Relaxed structures from a DFT study of F on C's site at the Si core of the basal 90° Shockley partial in SiC (P63mc)

They can include metastable forms and reference structures, such as a clean host or a free molecule. Learned potentials proposed many of the starting structures, and made any amorphous part.

The defect in the dipole's cell (C447FSi448, charge +1), relaxed in r2SCAN:
896
Lattice="19.5527 -20.1928 -1.5565 17.7566 20.1928 1.5522 0 0 12.3107" pbc="T T T"
Si 8.974 -2.388 -0.186
C 8.89 -5.507 -0.065
C 17.569 -17.967 -0.025
Si 19.373 -17.341 -0.016
C 19.457 -15.45 -0.016
Si 15.941 -14.796 -0.018
Si 21.249 -14.823 -0.014
C 15.97 -12.909 -0.02
C 21.285 -12.921 -0.015
Si 14.205 -12.283 -0.023
Si 19.516 -12.286 -0.015
Si 24.855 -12.31 -0.02
C 14.204 -10.41 -0.022
C 19.522 -10.395 -0.014
C 24.866 -10.398 -0.013
Si 12.429 -9.795 -0.022
Si 17.745 -9.763 -0.014
Si 23.085 -9.755 -0.012
Si 28.433 -9.762 -0.013
C 12.412 -7.922 -0.024
C 17.721 -7.873 -0.012
C 23.076 -7.844 -0.008
C 28.442 -7.832 -0.004
Si 8.883 -7.356 -0.038
Si 14.17 -7.283 -0.016
Si 19.49 -7.24 -0.01
Si 24.858 -7.199 -0.005
Si 30.235 -7.21 -0.011
C 14.129 -5.408 -0.01
C 19.435 -5.351 -0.006
C 24.828 -5.286 0.003
C 30.261 -5.291 -0.01
Si 10.644 -4.888 -0.021
Si 5.409 -4.814 -0.022
Si 15.873 -4.749 -0.007
Si 21.2 -4.707 -0.005
Si 32.086 -4.7 -0.004
Si 26.617 -4.621 0.04
C 10.652 -3.058 -0.01
C 5.491 -2.928 -0.02
C 15.772 -2.858 0.002
C 21.083 -2.811 -0.006
C 32.17 -2.797 -0.008
Si 13.987 -2.255 0.003
Si 3.791 -2.24 0.01
Si 19.262 -2.198 -0.002
Si 24.635 -2.118 0.021
Si 30.379 -2.146 0.004
C 13.783 -0.367 0.028
C 19.052 -0.313 0.001
C 30.658 -0.273 0.003
C 36.013 -0.304 -0.004
C 26.561 -2.683 0.105
C 4.056 -0.347 0.07
Si 5.934 0.242 0.122
Si 11.99 0.228 0.071
Si 27.136 0.512 0.406
Si 9.406 0.203 1.201
C 8.072 -3.03 1.361
Si 25.054 0.524 1.424
C 8.968 2.095 1.413
C 20.231 -17.981 1.525
C 22.122 -15.466 1.525
C 16.807 -15.435 1.518
Si 23.924 -14.851 1.52
Si 18.589 -14.807 1.521
C 13.326 -12.891 1.517
C 18.624 -12.913 1.522
C 23.955 -12.939 1.521
Si 16.859 -12.281 1.519
Si 22.182 -12.294 1.524
C 11.548 -10.421 1.514
C 16.86 -10.399 1.521
C 22.192 -10.394 1.526
C 27.54 -10.408 1.525
Si 9.772 -9.811 1.517
Si 15.085 -9.778 1.519
Si 20.411 -9.761 1.526
Si 25.761 -9.755 1.527
C 9.765 -7.947 1.508
C 15.063 -7.896 1.521
C 20.391 -7.862 1.529
C 25.761 -7.833 1.533
Si 11.529 -7.326 1.521
Si 16.824 -7.256 1.526
Si 22.167 -7.226 1.531
Si 27.548 -7.191 1.54
C 6.257 -5.458 1.514
C 11.508 -5.466 1.526
C 16.771 -5.372 1.531
C 22.117 -5.331 1.535
Si 8.03 -4.878 1.455
Si 13.241 -4.788 1.528
Si 18.525 -4.726 1.533
Si 23.89 -4.678 1.54
Si 29.382 -4.668 1.547
C 2.89 -2.872 1.541
C 13.166 -2.898 1.542
C 18.41 -2.834 1.537
C 23.772 -2.782 1.545
Si 6.373 -2.36 1.525
Si 11.395 -2.312 1.525
Si 16.607 -2.217 1.543
Si 21.933 -2.176 1.539
Si 33.119 -2.182 1.534
C 1.346 -0.318 1.55
C 21.687 -0.293 1.537
C 33.359 -0.28 1.506
Si 19.887 0.327 1.544
Si 35.163 0.33 1.524
C 3.356 2.193 1.548
C 19.72 2.22 1.545
Si 5.186 2.796 1.542
Si 10.752 2.757 1.516
Si 16.151 2.821 1.548
Si 21.462 2.864 1.544
Si 31.839 2.887 1.545
C 5.251 4.697 1.534
C 10.688 4.66 1.531
C 16.066 4.712 1.544
C 21.393 4.748 1.546
C 31.92 4.766 1.53
Si 7.059 5.308 1.508
Si 12.469 5.316 1.541
Si 17.835 5.355 1.544
Si 28.434 5.409 1.512
C 7.079 7.23 1.527
C 12.444 7.227 1.542
C 17.797 7.25 1.544
C 23.117 7.28 1.544
C 28.432 7.286 1.518
Si 10.655 7.854 1.539
Si 16.012 7.869 1.544
Si 21.339 7.887 1.544
Si 26.654 7.903 1.538
C 10.658 9.773 1.544
C 16.006 9.765 1.545
C 21.328 9.764 1.542
C 26.648 9.765 1.533
Si 14.229 10.401 1.546
Si 19.557 10.395 1.544
Si 24.869 10.378 1.537
C 24.868 12.245 1.533
C 14.251 12.309 1.549
C 19.572 12.286 1.545
Si 16.041 12.928 1.549
Si 21.347 12.897 1.542
C 21.39 14.779 1.543
C 27.554 -5.271 1.556
C 29.451 -2.774 1.559
Si 27.657 -2.106 1.627
C 11.154 -0.422 1.592
C 16.389 -0.332 1.56
Si 3.155 0.301 1.566
Si 14.568 0.284 1.584
Si 29.933 0.348 1.587
C 14.38 2.177 1.551
C 30.083 2.238 1.608
C 24.887 2.377 1.565
Si 26.629 2.986 1.626
C 26.662 4.836 1.567
Si 23.141 5.403 1.55
C 16.096 14.824 1.552
Si 17.893 15.448 1.551
C 18.006 17.346 1.556
Si 16.259 17.991 1.554
C 6.746 -0.524 1.757
C 28.152 -0.251 1.76
C 8.277 -0.528 2.471
Si 8.808 -2.359 2.904
Si 8.882 -7.341 3.042
C 8.878 -5.482 3.017
Si 10.617 -4.833 3.047
C 24.398 -0.243 3.017
Si 7.944 2.719 2.971
C 7.955 4.642 3.026
C 17.58 -17.966 3.054
Si 19.374 -17.341 3.062
C 19.456 -15.448 3.06
Si 15.953 -14.78 3.056
Si 21.247 -14.821 3.062
C 15.978 -12.898 3.059
C 21.284 -12.92 3.062
Si 14.21 -12.276 3.055
Si 19.515 -12.286 3.061
Si 24.858 -12.311 3.058
C 14.207 -10.406 3.058
C 19.521 -10.395 3.064
C 24.868 -10.399 3.065
Si 12.432 -9.795 3.052
Si 17.743 -9.765 3.062
Si 23.086 -9.756 3.066
Si 28.433 -9.761 3.067
C 12.418 -7.929 3.053
C 17.719 -7.874 3.065
C 23.076 -7.845 3.069
C 28.442 -7.831 3.079
Si 14.172 -7.284 3.058
Si 19.489 -7.241 3.068
Si 24.858 -7.201 3.072
Si 30.235 -7.21 3.083
C 14.132 -5.408 3.062
C 19.433 -5.352 3.072
C 24.83 -5.29 3.076
C 30.263 -5.293 3.096
Si 5.41 -4.819 3.063
Si 15.873 -4.746 3.07
Si 21.197 -4.709 3.074
Si 32.09 -4.705 3.081
Si 26.619 -4.626 3.086
C 5.497 -2.942 3.072
C 10.575 -2.938 3.055
C 15.769 -2.854 3.079
C 21.077 -2.816 3.077
C 32.187 -2.81 3.087
C 26.567 -2.692 3.094
Si 3.786 -2.249 3.08
Si 13.978 -2.248 3.086
Si 19.26 -2.2 3.078
Si 24.676 -2.125 3.056
Si 30.415 -2.133 3.097
C 3.974 -0.351 3.108
C 13.697 -0.367 3.141
C 19.042 -0.316 3.077
C 30.826 -0.274 3.066
C 36.001 -0.302 3.074
Si 5.768 0.239 3.145
Si 0.507 0.319 3.091
Si 17.242 0.311 3.088
Si 22.542 0.358 3.059
Si 32.565 0.351 3.064
C 6.07 2.13 3.065
C 11.661 2.119 3.087
C 17.067 2.204 3.084
C 22.342 2.244 3.089
C 32.711 2.248 3.063
Si 2.491 2.83 3.088
Si 13.451 2.782 3.091
Si 18.82 2.843 3.082
Si 24.053 2.927 3.11
Si 34.486 2.87 3.07
Si 29.267 2.985 3.099
C 13.376 4.681 3.082
C 18.738 4.73 3.083
C 24.027 4.799 3.1
C 29.301 4.834 3.062
Si 9.76 5.279 3.066
Si 15.155 5.335 3.084
Si 20.496 5.373 3.083
Si 25.778 5.445 3.1
Si 31.069 5.431 3.068
C 9.759 7.208 3.077
C 15.121 7.239 3.084
C 20.461 7.261 3.082
C 25.769 7.308 3.082
Si 7.979 7.863 3.071
Si 13.333 7.86 3.083
Si 18.681 7.878 3.082
Si 23.991 7.903 3.081
Si 29.31 7.908 3.062
C 13.332 9.767 3.085
C 18.671 9.765 3.083
C 23.983 9.767 3.077
Si 11.553 10.417 3.085
Si 16.898 10.398 3.084
Si 22.21 10.39 3.08
C 11.569 12.342 3.091
C 16.918 12.297 3.087
C 22.217 12.269 3.08
Si 13.368 12.946 3.089
Si 18.7 12.917 3.085
Si 23.99 12.866 3.072
C 13.414 14.846 3.092
C 18.754 14.807 3.088
Si 20.54 15.426 3.084
Si 15.224 15.464 3.091
C 15.329 17.365 3.092
Si 18.914 17.977 3.095
Si 11.819 0.219 3.187
C 27.517 2.37 3.159
Si 27.869 0.559 3.463
Si 8.34 0.212 4.293
C 8.058 -3.008 4.495
Si 29.967 0.531 4.5
C 8.796 2.081 4.502
C 20.239 -17.979 4.598
C 22.124 -15.464 4.599
C 16.81 -15.434 4.595
Si 18.592 -14.807 4.599
Si 23.924 -14.848 4.594
C 13.322 -12.886 4.595
C 18.626 -12.912 4.601
C 23.956 -12.937 4.596
Si 16.861 -12.277 4.597
Si 22.182 -12.294 4.6
C 11.55 -10.405 4.592
C 16.86 -10.396 4.601
C 22.192 -10.393 4.604
C 27.539 -10.409 4.602
Si 9.771 -9.805 4.592
Si 15.085 -9.772 4.596
Si 20.411 -9.759 4.603
Si 25.761 -9.754 4.605
C 9.765 -7.945 4.58
C 15.062 -7.891 4.6
C 20.393 -7.859 4.606
C 25.761 -7.83 4.611
Si 11.528 -7.323 4.585
Si 16.823 -7.255 4.603
Si 22.17 -7.223 4.609
Si 27.544 -7.18 4.619
C 6.257 -5.463 4.596
C 11.507 -5.46 4.58
C 16.77 -5.371 4.609
C 22.124 -5.325 4.612
C 27.533 -5.244 4.635
Si 8.021 -4.869 4.554
Si 13.247 -4.799 4.602
Si 18.524 -4.726 4.611
Si 23.901 -4.671 4.614
Si 29.338 -4.61 4.623
C 2.892 -2.866 4.621
C 13.181 -2.919 4.613
C 18.409 -2.834 4.616
C 23.806 -2.768 4.61
C 29.336 -2.634 4.628
Si 11.414 -2.365 4.625
Si 6.377 -2.3 4.608
Si 16.608 -2.217 4.619
Si 21.945 -2.175 4.61
Si 33.131 -2.18 4.616
C 1.36 -0.318 4.639
C 16.402 -0.332 4.626
C 21.687 -0.295 4.589
C 33.365 -0.285 4.616
Si 14.592 0.286 4.642
Si 19.885 0.327 4.607
Si 35.164 0.334 4.618
Si 25.111 0.384 4.611
C 3.37 2.188 4.63
C 14.396 2.18 4.625
C 19.714 2.219 4.622
C 24.949 2.283 4.639
C 30.147 2.384 4.611
Si 10.683 2.684 4.599
Si 5.206 2.782 4.625
Si 16.158 2.824 4.623
Si 21.453 2.865 4.624
Si 31.896 2.935 4.603
C 10.655 4.619 4.611
C 5.258 4.687 4.613
C 16.07 4.714 4.622
C 21.389 4.75 4.623
C 26.658 4.833 4.642
C 31.943 4.806 4.605
Si 7.066 5.294 4.587
Si 12.452 5.295 4.618
Si 17.837 5.356 4.622
Si 23.134 5.417 4.625
Si 28.419 5.452 4.603
C 7.082 7.222 4.605
C 12.436 7.216 4.62
C 17.798 7.251 4.622
C 23.113 7.289 4.621
C 28.424 7.315 4.605
Si 10.653 7.854 4.617
Si 16.013 7.87 4.622
Si 21.336 7.89 4.621
Si 26.648 7.916 4.616
C 10.658 9.773 4.622
C 16.007 9.765 4.623
C 21.326 9.766 4.619
C 26.643 9.773 4.61
Si 14.23 10.403 4.624
Si 19.556 10.396 4.622
Si 24.866 10.385 4.614
C 14.251 12.31 4.628
C 19.571 12.286 4.623
C 24.867 12.253 4.61
Si 16.041 12.929 4.626
Si 21.346 12.897 4.62
C 16.096 14.824 4.629
C 21.389 14.778 4.621
Si 17.893 15.449 4.628
C 18.005 17.349 4.633
Si 16.255 17.992 4.632
Si 27.378 -2.069 4.688
C 6.594 -0.404 4.687
Si 3.182 0.297 4.665
Si 26.654 2.973 4.677
C 11.024 -0.535 4.836
C 26.89 -0.235 4.817
C 9.482 -0.556 5.513
Si 8.974 -2.387 5.97
C 17.602 -17.966 6.121
Si 19.39 -17.34 6.135
C 19.464 -15.448 6.136
Si 15.953 -14.786 6.13
Si 21.253 -14.821 6.139
C 15.973 -12.9 6.136
C 21.287 -12.92 6.139
Si 14.21 -12.265 6.128
Si 19.518 -12.284 6.138
Si 24.856 -12.309 6.136
C 14.205 -10.399 6.135
C 19.522 -10.394 6.14
C 24.866 -10.397 6.143
Si 12.428 -9.788 6.134
Si 17.745 -9.761 6.138
Si 23.086 -9.755 6.143
Si 28.434 -9.761 6.143
C 12.411 -7.918 6.132
C 17.72 -7.871 6.142
C 23.076 -7.844 6.148
Si 8.882 -7.353 6.118
Si 14.17 -7.282 6.14
Si 19.49 -7.24 6.145
Si 30.234 -7.205 6.146
C 8.889 -5.505 6.091
C 14.129 -5.407 6.145
C 19.435 -5.351 6.149
C 30.26 -5.283 6.148
Si 10.644 -4.888 6.134
Si 5.409 -4.813 6.133
Si 15.873 -4.748 6.149
C 10.653 -3.058 6.146
C 5.491 -2.927 6.136
C 32.163 -2.781 6.148
Si 30.376 -2.108 6.148
C 24.229 -0.261 6.115
C 30.644 -0.214 6.116
Si 22.482 0.349 6.137
Si 32.5 0.367 6.132
C 11.688 2.12 6.142
C 32.711 2.255 6.137
Si 7.954 2.723 6.09
Si 34.496 2.869 6.143
Si 29.26 2.957 6.119
C 7.959 4.645 6.125
C 29.288 4.83 6.14
Si 9.76 5.283 6.145
Si 31.062 5.433 6.137
Si 7.979 7.863 6.148
Si 29.31 7.932 6.138
C 28.442 -7.83 6.152
Si 24.858 -7.198 6.151
C 24.829 -5.285 6.159
Si 21.199 -4.707 6.15
Si 32.082 -4.689 6.151
Si 26.618 -4.618 6.197
C 15.772 -2.858 6.157
C 21.083 -2.812 6.151
Si 13.987 -2.254 6.159
Si 3.791 -2.239 6.165
Si 19.262 -2.199 6.154
Si 24.637 -2.118 6.178
C 13.783 -0.367 6.184
C 4.055 -0.346 6.225
C 19.051 -0.314 6.157
C 36.012 -0.304 6.151
Si 11.989 0.228 6.226
Si 0.504 0.322 6.166
Si 17.236 0.31 6.169
C 6.1 2.14 6.182
C 17.064 2.203 6.165
C 22.342 2.245 6.159
C 27.511 2.356 6.229
Si 2.493 2.834 6.161
Si 13.463 2.794 6.154
Si 18.819 2.841 6.163
Si 24.058 2.933 6.159
C 13.381 4.688 6.157
C 18.738 4.728 6.162
C 24.023 4.801 6.158
Si 15.158 5.338 6.159
Si 20.496 5.373 6.162
Si 25.77 5.448 6.169
C 9.759 7.211 6.154
C 15.123 7.24 6.16
C 20.462 7.261 6.161
C 25.766 7.311 6.159
Si 13.334 7.859 6.158
Si 18.681 7.878 6.161
Si 23.988 7.905 6.159
C 13.334 9.765 6.161
C 18.671 9.765 6.161
C 23.982 9.77 6.154
Si 11.555 10.414 6.163
Si 16.898 10.399 6.162
Si 22.209 10.39 6.157
C 11.574 12.332 6.17
C 16.918 12.298 6.165
C 22.216 12.269 6.157
Si 13.37 12.946 6.17
Si 18.7 12.918 6.163
Si 23.99 12.866 6.151
C 13.418 14.847 6.175
C 18.754 14.809 6.166
Si 20.54 15.429 6.163
Si 15.226 15.463 6.17
C 15.336 17.363 6.173
Si 18.915 17.978 6.175
C 26.564 -2.68 6.263
Si 5.934 0.243 6.277
Si 27.167 0.536 6.543
Si 9.405 0.203 7.356
C 8.072 -3.029 7.517
Si 8.03 -4.878 7.611
Si 25.073 0.529 7.569
C 8.967 2.095 7.568
C 30.091 2.305 7.64
C 20.236 -17.979 7.684
Si 16.784 -17.316 7.651
C 22.124 -15.465 7.681
C 16.822 -15.425 7.669
Si 23.925 -14.85 7.675
Si 18.602 -14.8 7.672
C 13.328 -12.872 7.669
C 18.629 -12.908 7.676
C 23.956 -12.938 7.676
Si 16.865 -12.271 7.671
Si 22.183 -12.293 7.679
C 11.548 -10.412 7.675
C 16.862 -10.393 7.676
C 22.192 -10.393 7.682
C 27.54 -10.407 7.68
Si 9.77 -9.806 7.674
Si 15.085 -9.774 7.676
Si 20.411 -9.76 7.681
Si 25.762 -9.754 7.682
C 9.764 -7.944 7.664
C 15.062 -7.894 7.678
C 20.391 -7.861 7.684
C 25.763 -7.83 7.689
Si 11.529 -7.325 7.678
Si 16.824 -7.255 7.682
Si 22.167 -7.225 7.686
Si 27.55 -7.186 7.695
C 6.257 -5.457 7.67
C 11.508 -5.466 7.683
C 16.771 -5.372 7.687
C 22.118 -5.331 7.69
C 27.559 -5.262 7.712
Si 13.241 -4.787 7.684
Si 18.525 -4.726 7.689
Si 23.89 -4.677 7.695
Si 29.385 -4.647 7.703
C 2.889 -2.871 7.697
C 13.167 -2.898 7.697
C 18.41 -2.834 7.693
C 23.773 -2.782 7.7
C 29.456 -2.738 7.716
Si 6.373 -2.359 7.68
Si 11.395 -2.312 7.681
Si 16.607 -2.217 7.698
Si 21.934 -2.176 7.695
Si 33.116 -2.171 7.689
C 11.154 -0.422 7.748
C 1.346 -0.317 7.705
C 16.389 -0.332 7.716
C 21.688 -0.294 7.692
C 33.353 -0.276 7.67
Si 3.155 0.302 7.721
Si 14.567 0.284 7.739
Si 19.887 0.328 7.7
Si 35.165 0.333 7.68
Si 29.924 0.408 7.71
C 3.356 2.194 7.703
C 14.38 2.177 7.707
C 19.721 2.22 7.701
C 24.912 2.384 7.718
Si 5.186 2.797 7.698
Si 10.752 2.757 7.671
Si 16.15 2.821 7.703
Si 21.462 2.865 7.7
Si 31.882 2.909 7.66
Si 26.649 3.003 7.746
C 5.251 4.698 7.689
C 10.688 4.66 7.687
C 16.066 4.712 7.7
C 21.393 4.749 7.702
C 31.928 4.787 7.679
C 26.66 4.854 7.719
Si 7.059 5.308 7.664
Si 12.469 5.316 7.696
Si 17.835 5.355 7.7
Si 23.14 5.405 7.705
Si 28.403 5.505 7.652
C 7.079 7.23 7.683
C 12.443 7.227 7.698
C 17.797 7.251 7.7
C 23.117 7.282 7.7
C 28.419 7.349 7.675
Si 10.655 7.854 7.695
Si 16.011 7.87 7.7
Si 21.338 7.888 7.699
Si 26.641 7.928 7.693
C 10.658 9.773 7.7
C 16.006 9.765 7.701
C 21.328 9.765 7.697
C 26.64 9.782 7.688
Si 14.229 10.402 7.703
Si 19.557 10.396 7.699
Si 24.863 10.387 7.692
C 14.251 12.31 7.708
C 19.572 12.287 7.701
C 24.864 12.251 7.689
Si 16.041 12.929 7.705
Si 21.347 12.898 7.697
C 16.096 14.825 7.709
C 21.39 14.78 7.698
Si 17.893 15.448 7.707
C 18.005 17.346 7.712
Si 16.258 17.992 7.71
Si 27.658 -2.087 7.783
C 6.746 -0.524 7.912
C 28.156 -0.219 7.929
C 8.277 -0.528 8.626
Si 29.197 3.121 8.981
Si 8.808 -2.359 9.06
Si 7.944 2.719 9.126
C 17.58 -17.963 9.215
Si 19.379 -17.338 9.221
C 19.457 -15.446 9.217
Si 21.249 -14.82 9.218
Si 15.986 -14.75 9.209
C 15.985 -12.882 9.213
C 21.285 -12.919 9.217
Si 14.21 -12.275 9.216
Si 19.517 -12.284 9.218
Si 24.858 -12.311 9.213
C 14.207 -10.407 9.217
C 19.521 -10.394 9.22
C 24.868 -10.398 9.22
Si 12.431 -9.796 9.214
Si 17.744 -9.764 9.218
Si 23.086 -9.755 9.221
Si 28.433 -9.76 9.223
C 12.418 -7.93 9.211
C 17.72 -7.873 9.221
C 23.077 -7.844 9.225
C 28.442 -7.829 9.234
Si 8.883 -7.342 9.199
Si 14.172 -7.284 9.216
Si 19.489 -7.241 9.223
Si 24.859 -7.199 9.227
Si 30.235 -7.206 9.237
C 8.878 -5.482 9.174
C 14.132 -5.408 9.218
C 19.433 -5.352 9.228
C 24.832 -5.288 9.231
C 30.262 -5.285 9.249
Si 5.41 -4.819 9.22
Si 10.617 -4.833 9.203
Si 15.872 -4.747 9.226
Si 21.197 -4.709 9.229
Si 32.082 -4.688 9.237
Si 26.621 -4.621 9.24
C 5.497 -2.942 9.227
C 10.575 -2.938 9.211
C 15.768 -2.854 9.235
C 21.077 -2.817 9.231
C 32.172 -2.778 9.244
C 26.571 -2.685 9.248
Si 3.787 -2.249 9.235
Si 13.978 -2.248 9.241
Si 19.259 -2.2 9.233
Si 24.678 -2.122 9.21
C 19.042 -0.316 9.232
C 36.001 -0.3 9.232
C 24.406 -0.238 9.165
Si 0.509 0.321 9.248
Si 17.242 0.311 9.243
Si 22.546 0.359 9.21
Si 32.565 0.367 9.228
C 6.07 2.131 9.221
C 11.661 2.119 9.242
C 17.067 2.204 9.239
C 22.351 2.246 9.24
C 32.765 2.261 9.19
Si 2.495 2.831 9.245
Si 13.451 2.782 9.246
Si 18.82 2.843 9.237
C 7.955 4.642 9.181
C 13.376 4.681 9.237
C 18.738 4.73 9.238
C 29.287 4.906 9.179
Si 9.76 5.279 9.221
Si 15.155 5.335 9.239
Si 20.496 5.374 9.239
Si 31.08 5.465 9.2
C 9.759 7.209 9.232
C 15.121 7.239 9.239
C 20.461 7.262 9.238
C 25.77 7.311 9.239
Si 7.979 7.863 9.226
Si 13.332 7.86 9.239
Si 18.681 7.878 9.238
Si 23.99 7.905 9.238
Si 29.307 7.922 9.226
C 13.332 9.768 9.241
C 18.672 9.765 9.238
C 23.983 9.769 9.233
Si 11.553 10.419 9.24
Si 16.898 10.399 9.24
Si 22.209 10.39 9.236
C 11.569 12.345 9.246
C 16.919 12.298 9.243
C 22.217 12.27 9.235
Si 18.7 12.917 9.241
Si 23.99 12.868 9.228
Si 13.366 12.953 9.245
C 18.754 14.808 9.243
C 13.41 14.858 9.249
Si 20.54 15.426 9.24
Si 15.222 15.468 9.247
C 15.326 17.369 9.248
Si 30.403 -2.077 9.266
C 3.974 -0.35 9.264
C 13.697 -0.367 9.296
C 30.791 -0.152 9.264
Si 5.768 0.24 9.3
Si 11.819 0.219 9.343
C 27.57 2.4 9.33
Si 24.062 2.931 9.263
C 24.027 4.801 9.255
Si 25.775 5.449 9.258
Si 18.913 17.978 9.25
Si 27.889 0.575 9.639
F 30.446 2.836 10.144
Si 8.34 0.213 10.448
C 13.32 -12.913 10.748
Si 9.774 -9.813 10.749
C 9.766 -7.951 10.736
Si 11.528 -7.325 10.741
C 11.507 -5.461 10.736
Si 8.021 -4.87 10.71
C 8.058 -3.009 10.65
C 21.688 -0.294 10.74
C 8.796 2.081 10.658
Si 32.115 3.027 10.704
C 31.971 4.84 10.748
Si 7.066 5.295 10.743
C 20.233 -17.979 10.759
C 22.122 -15.464 10.756
C 16.807 -15.432 10.751
Si 18.594 -14.806 10.758
Si 23.923 -14.849 10.751
C 18.625 -12.912 10.757
C 23.955 -12.938 10.752
Si 16.863 -12.274 10.759
Si 22.182 -12.294 10.756
C 11.551 -10.421 10.75
C 16.861 -10.395 10.758
C 22.192 -10.394 10.759
C 27.539 -10.409 10.757
Si 15.085 -9.774 10.755
Si 20.411 -9.759 10.759
Si 25.761 -9.754 10.76
C 15.062 -7.893 10.756
C 20.393 -7.86 10.762
C 25.761 -7.829 10.767
Si 16.824 -7.255 10.76
Si 22.17 -7.223 10.764
Si 27.544 -7.18 10.774
C 6.258 -5.465 10.752
C 16.77 -5.372 10.764
C 22.124 -5.325 10.767
C 27.534 -5.243 10.789
Si 13.247 -4.799 10.758
Si 18.524 -4.726 10.767
Si 23.901 -4.67 10.768
Si 29.338 -4.61 10.775
C 2.892 -2.866 10.776
C 13.181 -2.92 10.769
C 18.409 -2.834 10.771
C 23.807 -2.767 10.763
C 29.336 -2.631 10.786
Si 11.414 -2.365 10.781
Si 6.377 -2.3 10.763
Si 16.608 -2.218 10.774
Si 21.945 -2.174 10.764
Si 33.13 -2.177 10.773
Si 27.377 -2.066 10.844
C 6.594 -0.404 10.842
C 1.361 -0.317 10.795
C 16.402 -0.332 10.781
C 33.364 -0.28 10.773
Si 3.183 0.297 10.821
Si 14.592 0.286 10.797
Si 19.885 0.327 10.761
Si 35.165 0.333 10.775
Si 25.107 0.387 10.763
Si 29.889 0.536 10.824
C 3.37 2.188 10.788
C 14.396 2.18 10.78
C 19.716 2.219 10.775
C 24.958 2.285 10.787
Si 10.683 2.684 10.755
Si 5.206 2.782 10.782
Si 16.158 2.824 10.778
Si 21.455 2.865 10.776
C 10.655 4.619 10.766
C 5.258 4.688 10.769
C 16.07 4.714 10.777
C 21.39 4.75 10.777
C 26.659 4.83 10.799
Si 12.452 5.296 10.773
Si 17.837 5.356 10.777
Si 23.135 5.416 10.782
Si 28.423 5.425 10.77
C 7.081 7.223 10.76
C 12.435 7.216 10.775
C 17.798 7.251 10.777
C 23.113 7.289 10.777
C 28.43 7.296 10.769
Si 10.653 7.855 10.772
Si 16.013 7.87 10.777
Si 21.336 7.89 10.777
Si 26.651 7.908 10.776
C 10.658 9.774 10.777
C 16.007 9.766 10.778
C 21.327 9.766 10.775
C 26.646 9.767 10.766
Si 14.23 10.404 10.778
Si 19.556 10.396 10.777
Si 24.868 10.382 10.77
C 14.251 12.313 10.782
C 19.571 12.286 10.779
C 24.868 12.251 10.765
Si 16.041 12.93 10.781
Si 21.346 12.897 10.776
C 16.096 14.826 10.783
C 21.389 14.778 10.777
Si 17.893 15.45 10.783
C 18.004 17.35 10.788
Si 16.255 17.993 10.787
Si 26.661 2.979 10.854
C 11.024 -0.535 10.991
C 26.886 -0.227 10.971
C 9.482 -0.556 11.668
Si 7.955 2.723 12.245
C 24.224 -0.262 12.267
Si 0.504 0.321 12.322
Si 17.237 0.31 12.324
Si 22.479 0.349 12.29
Si 32.489 0.349 12.286
C 6.101 2.14 12.337
C 11.688 2.12 12.298
C 17.065 2.203 12.32
C 22.34 2.244 12.309
C 32.648 2.257 12.276
Si 2.491 2.834 12.32
Si 13.464 2.794 12.31
Si 18.82 2.84 12.317
Si 24.058 2.931 12.315
Si 34.492 2.875 12.303
C 7.959 4.645 12.281
C 13.381 4.688 12.312
C 18.738 4.728 12.316
C 29.316 4.703 12.265
C 24.025 4.799 12.313
Si 9.76 5.283 12.301
Si 15.158 5.338 12.314
Si 20.496 5.372 12.317
Si 25.776 5.44 12.333
Si 31.063 5.397 12.301
C 9.759 7.211 12.309
C 15.123 7.24 12.315
C 20.462 7.261 12.316
C 25.768 7.303 12.315
Si 7.979 7.863 12.303
Si 13.334 7.859 12.313
Si 18.681 7.878 12.316
Si 23.991 7.902 12.315
Si 29.312 7.91 12.302
C 13.334 9.765 12.316
C 18.671 9.765 12.316
C 23.984 9.767 12.31
Si 11.556 10.414 12.317
Si 16.898 10.399 12.317
Si 22.21 10.389 12.313
C 11.575 12.333 12.323
C 16.918 12.298 12.32
C 22.218 12.268 12.313
Si 13.369 12.948 12.321
Si 18.7 12.918 12.318
Si 23.992 12.863 12.307
C 18.754 14.809 12.32
C 13.417 14.851 12.324
Si 20.54 15.429 12.319
Si 15.226 15.464 12.324
C 15.335 17.365 12.327
Si 18.915 17.979 12.33
C 27.444 2.33 12.419
Si 29.225 2.758 12.381
